Relaxed structures: R-3m GeSb2Te4(0001) on Fd-3m Si(111)

3 cells of GeSb2Te4(0001) on 4 of Si(111), with [1-100] along [10-1]; the film is strained by +4.1% and +4.1% in the plane and −5.1% along its normal. The learned potential PET-MAD placed the film on the substrate, for up to three pairs of terminations. DFT then relaxed up to 6 Å on each side of the interface, with the rest of the substrate held and the rest of the film rigid, and the same atoms of each slab alone.

The strained slab of R-3m GeSb2Te4(0001) alone (6 Ge, 12 Sb and 24 Te atoms), relaxed in r2SCAN+rVV10:
42
Lattice="7.6806 0 0 -3.8403 6.6516 0 0 0 38.4" pbc="T T F"
Te 3.184 1.102 7.488
Te -0.658 3.32 7.486
Te 3.184 5.537 7.484
Sb 0.618 1.108 9.102
Sb 4.459 3.326 9.102
Sb 0.62 5.542 9.101
Te 5.741 1.104 11.041
Te 1.902 3.322 11.043
Te -1.938 5.538 11.041
Ge 3.172 1.108 12.676
Ge -0.668 3.325 12.676
Ge 3.172 5.542 12.676
Te 0.619 1.104 14.326
Te 4.459 3.321 14.326
Te 0.619 5.538 14.326
Sb 5.732 1.105 16.237
Sb 1.891 3.323 16.237
Sb -1.949 5.54 16.237
Te 3.178 1.103 17.847
Te -0.662 3.32 17.847
Te 3.178 5.537 17.847
Te 0.622 1.1 20.538
Te 4.462 3.317 20.538
Te 0.622 5.535 20.538
Sb 5.738 1.107 22.154
Sb 1.898 3.324 22.154
Sb -1.942 5.541 22.154
Te 3.18 1.102 24.067
Te -0.661 3.319 24.067
Te 3.18 5.537 24.067
Ge 0.612 1.108 25.72
Ge 4.452 3.325 25.72
Ge 0.612 5.542 25.72
Te 5.742 1.104 27.36
Te 1.902 3.321 27.36
Te -1.938 5.538 27.36
Sb 3.174 1.11 29.302
Sb -0.667 3.327 29.302
Sb 3.174 5.544 29.302
Te 0.619 1.101 30.916
Te 4.459 3.318 30.916
Te 0.619 5.536 30.916
